Relaxed crystal structures

BiMgO2Br (Cmcm), relaxed in HSE06:
{"group": "Cmcm", "cell": {"a": 5.489, "b": 12.455, "c": 5.429}, "sites": [["Mg", "4c", 0, 1.0445, 0.25], ["Bi", "4c", 0, 0.4071, 0.25], ["O", "8e", 0.252, 0, 0], ["Br", "4c", 0, 0.7602, 0.25]]}

BiCdO2Br (Cmcm), relaxed in HSE06:
{"group": "Cmcm", "cell": {"a": 5.683, "b": 12.574, "c": 5.499}, "sites": [["Cd", "4c", 0, 0.0763, 0.25], ["Bi", "4c", 0, 0.4111, 0.25], ["O", "8e", 0.2663, 0, 0], ["Br", "4c", 0, 0.7641, 0.25]]}

BiAlO3 (Cmcm), relaxed in HSE06:
{"group": "Cmcm", "cell": {"a": 5.307, "b": 9.495, "c": 5.042}, "sites": [["Al", "4c", 0, 0.9613, 0.25], ["Bi", "4c", 0, 0.3459, 0.25], ["O", "8e", 0.2399, 0, 0], ["O", "4c", 0, 0.7755, 0.25]]}

CaBiO2I (Cmcm), relaxed in HSE06:
{"group": "Cmcm", "cell": {"a": 5.74, "b": 13.433, "c": 5.646}, "sites": [["Ca", "4c", 0, 0.0801, 0.25], ["Bi", "4c", 0, 0.4228, 0.25], ["O", "8e", 0.2638, 0, 0], ["I", "4c", 0, 0.7578, 0.25]]}
